Monoclinic Li2Ba2ZrSe4S from first principles

This crystal was built from Li2Ba2ZrS5 (C2/m; itself a constructed crystal) by replacing 80% of the S by Se in an ordered pattern.

Structure relaxed by r2SCAN in a DFT program. Also run on that structure: the hybrid HSE06. Relaxed separately: PBEsol.

Computing times, on virtual CPUs of a shared AMD EPYC server
Method | k-points | One run
r2SCAN | 6×6×6 | 3.4 min on 1 CPU
PBEsol | 6×6×6 | 2.1 min on 1 CPU
HSE06 | 4×4×4 | 1.7 min on 2 CPUs
One run is the wall time to compute the 10-atom cell from scratch, at fixed geometry with those k-points, plus any analysis of its bands, orbitals and charges, which differs between methods.

The formation energy's elemental references include the S8 molecule.

The crystal is monoclinic (Cm). Its primitive cell in extended XYZ format, in Å:
10
Lattice="-4.1516 0 0 2.0758 7.0522 0.0289 2.0758 2.2102 -8.8779" pbc="T T T"
Li 0 6.486 -2.781
Li 0 2.748 -6.017
Se 0 4.628 -4.41
Se 0 8.441 -6.335
Se 0 0.796 -2.549
Se 0 3.965 -8.334
S 0 5.402 -0.516
Zr -2.076 6.994 -0.002
Ba -2.076 3.322 -2.38
Ba 2.076 5.952 -6.469

Zr has 2 S at 2.67 and 4 Se at 2.66 to 2.81 Å.

Property | r2SCAN | HSE06 | PBEsol
Band gap (eV) | 1.07 | 1.54 | 0.56
Formation energy (eV/atom) | −1.903 | n/a | −1.658
Volume per atom (Å³) | 26.02 | n/a | 24.92
Bulk modulus (GPa) | n/a | n/a | 40
Harmonic-mean electron mass (m_e) | 0.560 | n/a | 0.469
Harmonic-mean hole mass (m_e) | 0.60 | n/a | 0.51

In r2SCAN the gap is indirect; the valence edge is mainly Se p; the conduction edge is mainly Zr d.

At 0 K, r2SCAN finds it unstable, with imaginary vibration at the zone centre (down to 30i cm⁻¹). Its r2SCAN energy of mixing from Li2Ba2ZrS5 and Li2Ba2ZrSe5 in the C2/m structure is +8 meV/atom.